Relaxed structures: Fm-3m NiSi2(110) on F-43m InSb(110)

3 cells of NiSi2(110) on 2 of InSb(110), with [1-1-2] along [001]; the film is strained by −0.8% and −0.8% in the plane and +0.8% along its normal. The learned potential PET-MAD placed the film on the substrate, for up to three pairs of terminations. DFT then relaxed up to 6 Å on each side of the interface, with the rest of the substrate held and the rest of the film rigid, and the same atoms of each slab alone.

The interface (20 In, 21 Ni, 20 Sb and 42 Si atoms), relaxed in r2SCAN+rVV10:
103
Lattice="0 6.5275 0 -9.2313 0 0 0 0 48" pbc="T T F"
Sb -4.616 5.098 6.598
Sb 0 5.098 6.598
In -6.927 3.734 7.416
In -2.311 3.734 7.416
In -9.225 6.472 9.1
In -4.609 6.472 9.1
Sb -6.917 1.583 9.194
Sb -2.302 1.583 9.194
In -6.923 3.264 11.468
In -2.308 3.264 11.468
Sb -4.616 4.896 11.468
Sb 0 4.896 11.468
In -4.616 0 13.776
In 0 0 13.776
Sb -6.923 1.632 13.776
Sb -2.308 1.632 13.776
In -6.923 3.264 16.084
In -2.308 3.264 16.084
Sb -4.616 4.896 16.084
Sb 0 4.896 16.084
In -4.616 0 18.392
In 0 0 18.392
Sb -6.923 1.632 18.392
Sb -2.308 1.632 18.392
In -6.923 3.264 20.699
In -2.308 3.264 20.699
Sb -4.616 4.896 20.699
Sb 0 4.896 20.699
In -4.616 0 23.007
In 0 0 23.007
Sb -6.923 1.632 23.007
Sb -2.308 1.632 23.007
In -2.376 3.322 25.211
Sb -4.661 4.878 25.259
Sb -0.055 4.862 25.314
In -6.973 3.272 25.368
In -0.094 0.134 27.448
Sb -6.804 1.362 27.475
Sb -2.409 1.831 27.573
In -4.335 6.232 27.689
Ni -8.028 0.774 29.845
Si -8.766 3.037 29.844
Si -7.305 5.019 29.848
Si -2.586 5.108 29.84
Si -5.678 0.841 29.935
Si -4.28 2.917 29.873
Ni -1.894 2.867 29.898
Si -1.145 0.637 29.953
Ni -4.953 5.147 29.978
Si -7.321 1.842 31.771
Si -2.664 1.843 31.784
Si -1.139 3.961 31.771
Si -5.727 4.053 31.813
Si -8.759 6.207 31.768
Si -4.192 6.173 31.84
Ni -4.989 1.853 31.926
Ni -8.052 4.023 31.916
Ni -1.863 6.161 31.91
Ni -8.047 0.753 33.748
Si -1.13 0.725 33.758
Si -5.734 0.76 33.759
Si -8.815 2.936 33.755
Si -4.222 2.92 33.772
Ni -1.907 2.906 33.751
Si -7.29 5.09 33.764
Ni -4.966 5.105 33.785
Si -2.646 5.097 33.756
Si -7.284 1.82 35.676
Ni -4.971 1.829 35.676
Si -2.657 1.837 35.676
Ni -8.048 4.005 35.676
Si -5.734 4.013 35.676
Si -1.13 3.996 35.676
Si -8.812 6.189 35.676
Si -4.207 6.171 35.676
Ni -1.893 6.181 35.676
Ni -8.048 0.741 37.57
Si -5.743 0.736 37.566
Si -1.122 0.744 37.566
Si -8.82 2.912 37.566
Si -4.199 2.92 37.566
Ni -1.894 2.917 37.57
Si -7.277 5.096 37.566
Ni -4.971 5.093 37.57
Si -2.666 5.088 37.566
Ni -4.972 1.829 39.376
Ni -8.049 4.005 39.376
Ni -1.895 6.181 39.376
Si -7.282 1.825 39.529
Si -2.662 1.831 39.528
Si -5.739 4.007 39.528
Si -1.127 4.001 39.529
Si -8.816 6.183 39.528
Si -4.204 6.177 39.529
Ni -8.051 0.74 41.329
Ni -1.897 2.916 41.329
Ni -4.974 5.092 41.329
Si -1.175 0.666 41.44
Si -5.69 0.81 41.436
Si -4.252 2.842 41.44
Si -8.768 2.986 41.436
Si -7.329 5.018 41.44
Si -2.613 5.162 41.436

The strained slab of Fm-3m NiSi2(110) alone (21 Ni and 42 Si atoms), relaxed in r2SCAN+rVV10:
63
Lattice="0 6.5275 0 -9.2313 0 0 0 0 25.6" pbc="T T F"
Si -1.185 0.676 7.031
Si -5.681 0.811 7.031
Si -4.262 2.851 7.031
Si -8.758 2.987 7.031
Si -7.339 5.027 7.031
Si -2.604 5.163 7.031
Ni -8.049 0.743 7.098
Ni -1.894 2.919 7.098
Ni -4.971 5.095 7.098
Si -7.293 1.82 8.914
Si -2.649 1.842 8.914
Si -5.726 4.018 8.914
Si -1.139 3.996 8.914
Si -8.804 6.194 8.914
Si -4.216 6.172 8.914
Ni -4.971 1.831 9.071
Ni -8.049 4.007 9.071
Ni -1.894 6.183 9.071
Ni -8.048 0.743 10.889
Si -1.13 0.736 10.896
Si -5.735 0.751 10.896
Si -8.812 2.927 10.896
Si -4.207 2.912 10.896
Ni -1.894 2.919 10.889
Si -7.285 5.088 10.896
Ni -4.971 5.095 10.889
Si -2.658 5.103 10.896
Si -7.285 1.823 12.803
Ni -4.971 1.832 12.802
Si -2.658 1.84 12.802
Ni -8.048 4.008 12.802
Si -5.735 4.016 12.802
Si -1.131 3.998 12.803
Si -8.812 6.192 12.802
Si -4.208 6.174 12.803
Ni -1.894 6.184 12.802
Ni -8.049 0.744 14.696
Si -5.744 0.739 14.692
Si -1.123 0.746 14.692
Si -8.821 2.915 14.692
Si -4.2 2.922 14.692
Ni -1.895 2.92 14.696
Si -7.277 5.098 14.692
Ni -4.972 5.096 14.696
Si -2.666 5.091 14.692
Ni -4.972 1.832 16.502
Ni -8.05 4.008 16.502
Ni -1.895 6.184 16.502
Si -7.282 1.828 16.655
Si -2.662 1.834 16.654
Si -5.739 4.01 16.654
Si -1.128 4.004 16.655
Si -8.817 6.185 16.654
Si -4.205 6.18 16.655
Ni -8.051 0.743 18.456
Ni -1.897 2.919 18.456
Ni -4.974 5.094 18.456
Si -1.176 0.669 18.567
Si -5.691 0.813 18.563
Si -4.253 2.845 18.567
Si -8.768 2.989 18.563
Si -7.33 5.02 18.567
Si -2.614 5.165 18.563
